Relaxed structures from a DFT study of cyclo[C(CC)CCC(CH)CHCH] adsorbed on Ru(10-15)

They can include metastable forms and reference structures, such as a clean host or a free molecule. Learned potentials proposed many of the starting structures, and made any amorphous part.

A slab (C9H3Ru80), relaxed in rev-vdW-DF2 with the first 40 atoms held:
92
Lattice="12.5651 0 0 -1.1695 10.7792 0 0 0 22.5" pbc="T T F"
Ru 6.883 0.747 6
Ru 6.591 3.442 6
Ru 6.299 6.136 6
Ru 6.006 8.831 6
Ru 0.308 0.034 6.134
Ru 0.016 2.728 6.134
Ru -0.276 5.423 6.134
Ru -0.569 8.118 6.134
Ru 4.544 1.856 6.804
Ru 4.252 4.551 6.804
Ru 3.96 7.246 6.804
Ru 3.667 9.941 6.804
Ru 10.535 1.143 6.937
Ru 10.242 3.838 6.937
Ru 9.95 6.533 6.937
Ru 9.657 9.227 6.937
Ru 2.498 0.271 7.607
Ru 2.205 2.966 7.607
Ru 1.913 5.661 7.607
Ru 1.621 8.355 7.607
Ru 8.196 2.252 7.741
Ru 7.903 4.947 7.741
Ru 7.611 7.642 7.741
Ru 7.318 10.337 7.741
Ru 0.159 1.381 8.411
Ru -0.134 4.075 8.411
Ru -0.426 6.77 8.411
Ru -0.718 9.465 8.411
Ru 6.149 0.667 8.544
Ru 5.857 3.362 8.544
Ru 5.564 6.057 8.544
Ru 5.272 8.752 8.544
Ru 10.385 2.49 9.214
Ru 10.092 5.185 9.214
Ru 9.8 7.88 9.214
Ru 9.508 10.574 9.214
Ru 3.81 1.777 9.348
Ru 3.518 4.471 9.348
Ru 3.225 7.166 9.348
Ru 2.933 9.861 9.348
Ru 8.359 0.895 10.042
Ru 8.03 3.589 10.003
Ru 7.752 6.297 10.019
Ru 7.477 9.001 10.039
Ru 1.764 0.196 10.119
Ru 1.475 2.89 10.116
Ru 1.18 5.592 10.116
Ru 0.886 8.284 10.112
Ru 6.004 2.008 10.804
Ru 5.691 4.67 10.791
Ru 5.399 7.419 10.797
Ru 5.099 10.1 10.781
Ru 11.696 3.998 10.947
Ru 11.108 9.386 10.946
Ru 11.966 1.319 10.954
Ru 11.405 6.692 10.96
Ru 3.93 0.42 11.65
Ru 3.632 3.115 11.632
Ru 3.348 5.804 11.628
Ru 3.06 8.517 11.625
Ru 9.34 5.118 11.699
Ru 9.645 2.394 11.776
Ru 9.02 7.791 11.783
Ru 8.726 10.534 11.874
Ru 1.595 1.573 12.344
Ru 1.297 4.247 12.335
Ru 1.043 6.97 12.34
Ru 0.741 9.599 12.34
Ru 7.505 0.775 12.492
Ru 6.874 6.18 12.521
Ru 7.207 3.482 12.595
Ru 6.681 8.871 12.582
Ru 11.951 2.672 13.114
Ru 11.668 5.335 13.127
Ru 11.063 10.768 13.068
Ru 5.285 1.92 13.244
Ru 4.979 4.616 13.24
Ru 4.668 7.309 13.238
Ru 11.409 8.1 13.174
Ru 4.422 9.998 13.235
C 9.106 3.694 13.259
C 8.388 6.744 13.729
C 8.265 8.161 13.758
C 9.873 4.703 13.879
C 9.281 10.415 13.982
C 9.523 6.051 14.323
C 9.309 8.979 14.322
H 9.988 0.343 14.685
C 10.457 6.869 15.054
C 10.334 8.306 15.086
H 11.189 6.388 15.709
H 10.957 8.88 15.777

A slab (C9H3Ru80), relaxed in rev-vdW-DF2 with the first 40 atoms held:
92
Lattice="12.5651 0 0 -1.1695 10.7792 0 0 0 22.5" pbc="T T F"
Ru 6.883 0.747 6
Ru 6.591 3.442 6
Ru 6.299 6.136 6
Ru 6.006 8.831 6
Ru 0.308 0.034 6.134
Ru 0.016 2.728 6.134
Ru -0.276 5.423 6.134
Ru -0.569 8.118 6.134
Ru 4.544 1.856 6.804
Ru 4.252 4.551 6.804
Ru 3.96 7.246 6.804
Ru 3.667 9.941 6.804
Ru 10.535 1.143 6.937
Ru 10.242 3.838 6.937
Ru 9.95 6.533 6.937
Ru 9.657 9.227 6.937
Ru 2.498 0.271 7.607
Ru 2.205 2.966 7.607
Ru 1.913 5.661 7.607
Ru 1.621 8.355 7.607
Ru 8.196 2.252 7.741
Ru 7.903 4.947 7.741
Ru 7.611 7.642 7.741
Ru 7.318 10.337 7.741
Ru 0.159 1.381 8.411
Ru -0.134 4.075 8.411
Ru -0.426 6.77 8.411
Ru -0.718 9.465 8.411
Ru 6.149 0.667 8.544
Ru 5.857 3.362 8.544
Ru 5.564 6.057 8.544
Ru 5.272 8.752 8.544
Ru 10.385 2.49 9.214
Ru 10.092 5.185 9.214
Ru 9.8 7.88 9.214
Ru 9.508 10.574 9.214
Ru 3.81 1.777 9.348
Ru 3.518 4.471 9.348
Ru 3.225 7.166 9.348
Ru 2.933 9.861 9.348
Ru 8.355 0.894 10.038
Ru 8.045 3.598 10.016
Ru 7.761 6.294 10.022
Ru 7.477 8.998 10.039
Ru 1.758 0.185 10.12
Ru 1.482 2.879 10.115
Ru 1.18 5.583 10.121
Ru 0.888 8.279 10.115
Ru 6 2.007 10.8
Ru 5.687 4.683 10.782
Ru 5.404 7.409 10.804
Ru 5.104 10.114 10.781
Ru 11.977 1.319 10.939
Ru 11.687 3.994 10.922
Ru 11.408 6.714 10.946
Ru 11.105 9.379 10.953
Ru 3.924 0.415 11.645
Ru 3.628 3.131 11.638
Ru 3.341 5.808 11.63
Ru 3.061 8.52 11.627
Ru 9.6 2.424 11.798
Ru 9.319 5.069 11.753
Ru 9.015 7.782 11.8
Ru 8.718 10.536 11.849
Ru 1.638 1.541 12.336
Ru 1.295 4.201 12.336
Ru 1.035 6.97 12.341
Ru 0.724 9.585 12.352
Ru 7.509 0.819 12.491
Ru 7.206 3.481 12.484
Ru 6.899 6.18 12.528
Ru 6.663 8.884 12.567
Ru 12.233 0.007 13.064
Ru 11.891 2.655 13.104
Ru 11.704 5.356 13.071
Ru 5.272 1.927 13.233
Ru 4.983 4.628 13.236
Ru 4.666 7.315 13.24
Ru 11.366 8.074 13.206
Ru 4.424 10.007 13.234
C 10.111 3.632 13.486
C 8.359 6.843 13.778
C 8.24 8.258 13.767
C 9.875 4.893 13.931
C 9.25 10.518 13.952
C 9.276 9.095 14.326
C 9.502 6.198 14.39
H 9.968 0.472 14.634
C 10.425 7.03 15.125
C 10.286 8.457 15.131
H 11.169 6.56 15.771
H 10.908 9.057 15.801

A slab (C9H3Ru80), relaxed in rev-vdW-DF2 with the first 40 atoms held:
92
Lattice="12.5651 0 0 -1.1695 10.7792 0 0 0 22.5" pbc="T T F"
Ru 6.883 0.747 6
Ru 6.591 3.442 6
Ru 6.299 6.136 6
Ru 6.006 8.831 6
Ru 0.308 0.034 6.134
Ru 0.016 2.728 6.134
Ru -0.276 5.423 6.134
Ru -0.569 8.118 6.134
Ru 4.544 1.856 6.804
Ru 4.252 4.551 6.804
Ru 3.96 7.246 6.804
Ru 3.667 9.941 6.804
Ru 10.535 1.143 6.937
Ru 10.242 3.838 6.937
Ru 9.95 6.533 6.937
Ru 9.657 9.227 6.937
Ru 2.498 0.271 7.607
Ru 2.205 2.966 7.607
Ru 1.913 5.661 7.607
Ru 1.621 8.355 7.607
Ru 8.196 2.252 7.741
Ru 7.903 4.947 7.741
Ru 7.611 7.642 7.741
Ru 7.318 10.337 7.741
Ru 0.159 1.381 8.411
Ru -0.134 4.075 8.411
Ru -0.426 6.77 8.411
Ru -0.718 9.465 8.411
Ru 6.149 0.667 8.544
Ru 5.857 3.362 8.544
Ru 5.564 6.057 8.544
Ru 5.272 8.752 8.544
Ru 10.385 2.49 9.214
Ru 10.092 5.185 9.214
Ru 9.8 7.88 9.214
Ru 9.508 10.574 9.214
Ru 3.81 1.777 9.348
Ru 3.518 4.471 9.348
Ru 3.225 7.166 9.348
Ru 2.933 9.861 9.348
Ru 8.324 0.894 10.009
Ru 8.032 3.599 10.018
Ru 7.755 6.278 10.011
Ru 7.467 8.981 10.03
Ru 1.769 0.199 10.11
Ru 1.478 2.886 10.127
Ru 1.176 5.579 10.123
Ru 0.888 8.277 10.114
Ru 6 2 10.791
Ru 5.692 4.66 10.792
Ru 5.388 7.439 10.787
Ru 5.125 10.087 10.799
Ru 11.984 1.33 10.931
Ru 11.684 4.023 10.964
Ru 11.395 6.708 10.97
Ru 11.084 9.391 10.955
Ru 3.629 3.127 11.64
Ru 3.334 5.814 11.635
Ru 3.058 8.523 11.62
Ru 3.946 0.418 11.658
Ru 9.643 2.343 11.724
Ru 9.038 7.797 11.739
Ru 8.757 10.509 11.716
Ru 9.352 5.105 11.835
Ru 1.651 1.53 12.331
Ru 1.034 6.927 12.345
Ru 0.712 9.645 12.321
Ru 1.284 4.217 12.354
Ru 7.54 0.777 12.484
Ru 6.789 6.202 12.498
Ru 7.249 3.523 12.594
Ru 6.817 8.909 12.628
Ru 12.23 0.015 13.128
Ru 11.835 2.636 13.136
Ru 5.313 1.933 13.23
Ru 4.956 4.622 13.247
Ru 11.683 5.428 13.161
Ru 4.668 7.337 13.237
Ru 11.408 8.087 13.19
Ru 4.454 10.011 13.233
C 10.009 3.347 13.441
C 8.89 4.165 13.725
C 8.296 6.591 13.707
C 8.549 7.985 13.8
C 9.156 5.525 14.167
C 9.743 8.357 14.574
C 10.423 9.633 14.583
C 10.351 5.885 14.907
C 10.57 7.29 15.143
H 10.971 9.882 15.513
H 10.759 5.164 15.626
H 11.298 7.57 15.91
